Relaxed surfaces of Na2Hg3In (P-6m2)

Miller indices refer to the conventional cell with roughly a = 5.1 Å, c = 6.5 Å. A slab's termination, or an adsorbate's site, needn't be the most stable one. Unless it was free, the lattice is the bulk crystal's, which may come from another functional.

A (0001) slab (6 Hg, 2 In and 4 Na atoms), relaxed in RPBE with the first 6 atoms held:
12
Lattice="5.255 0 0 -2.6275 4.5509 0 0 0 27.1671" pbc="T T F"
In 2.627 1.517 10.932
Hg 0 3.034 10.932
Na 0 0 12.713
Hg 2.627 1.517 14.454
Hg 0 3.034 14.454
Na 0 0 16.196
Hg 0 3.034 6.907
Hg 2.627 1.517 7.717
Na 0 0 9.083
In 2.627 1.517 17.79
Hg 0 3.034 18.085
Na 0 0 19.509

A (0001) slab with O added as an adsorbate (6 Hg, 2 In, 4 Na and 1 O atoms), relaxed in RPBE with the first 9 atoms held:
13
Lattice="5.255 0 0 -2.6275 4.5509 0 0 0 27.1671" pbc="T T F"
Hg 0 3.034 5.657
Hg 2.627 1.517 6.467
Na 0 0 7.833
In 2.627 1.517 9.682
Hg 0 3.034 9.682
Na 0 0 11.463
Hg 2.627 1.517 13.204
Hg 0 3.034 13.204
Na 0 0 14.946
Hg 0 3.034 16.491
In 2.627 1.518 17.391
O 2.627 1.502 19.415
Na 0 1.536 19.696

A (0001) slab with O added as an adsorbate (6 Hg, 2 In, 4 Na and 1 O atoms), relaxed in RPBE with the first 9 atoms held:
13
Lattice="5.255 0 0 -2.6275 4.5509 0 0 0 27.1671" pbc="T T F"
Hg 0 3.034 5.657
Hg 2.627 1.517 6.467
Na 0 0 7.833
In 2.627 1.517 9.682
Hg 0 3.034 9.682
Na 0 0 11.463
Hg 2.627 1.517 13.204
Hg 0 3.034 13.204
Na 0 0 14.946
In 2.737 1.431 16.711
O 4.515 0.441 16.975
Hg 0.283 2.796 18.598
Na -2.352 4.312 18.789

A (0001) slab (6 Hg, 2 In and 4 Na atoms), relaxed in RPBE with the first 9 atoms held:
12
Lattice="5.255 0 0 -2.6275 4.5509 0 0 0 27.1671" pbc="T T F"
Hg 0 3.034 5.657
Hg 2.627 1.517 6.467
Na 0 0 7.833
In 2.627 1.517 9.682
Hg 0 3.034 9.682
Na 0 0 11.463
Hg 2.627 1.517 13.204
Hg 0 3.034 13.204
Na 0 0 14.946
In 2.625 1.518 16.614
Hg -0.007 3.038 16.895
Na 5.249 0.002 18.366

A (0001) slab with CO added as an adsorbate (1 C, 6 Hg, 2 In, 4 Na and 1 O atoms), relaxed in RPBE with the first 9 atoms held:
14
Lattice="5.255 0 0 -2.6275 4.5509 0 0 0 27.1671" pbc="T T F"
Hg 0 3.034 5.657
Hg 2.627 1.517 6.467
Na 0 0 7.833
In 2.627 1.517 9.682
Hg 0 3.034 9.682
Na 0 0 11.463
Hg 2.627 1.517 13.204
Hg 0 3.034 13.204
Na 0 0 14.946
In 2.627 1.517 16.585
Hg 0 3.034 16.836
Na 0 0 18.387
C 0 0 21.039
O 0 0 22.185

A (0001) slab with CO added as an adsorbate (1 C, 6 Hg, 2 In, 4 Na and 1 O atoms), relaxed in RPBE with the first 9 atoms held:
14
Lattice="5.255 0 0 -2.6275 4.5509 0 0 0 27.1671" pbc="T T F"
Hg 0 3.034 5.657
Hg 2.627 1.517 6.467
Na 0 0 7.833
In 2.627 1.517 9.682
Hg 0 3.034 9.682
Na 0 0 11.463
Hg 2.627 1.517 13.204
Hg 0 3.034 13.204
Na 0 0 14.946
In 2.627 1.523 16.608
Hg 0 3.041 16.875
Na 0 0.014 18.388
C 2.627 1.099 21.123
O 2.627 2.12 21.644
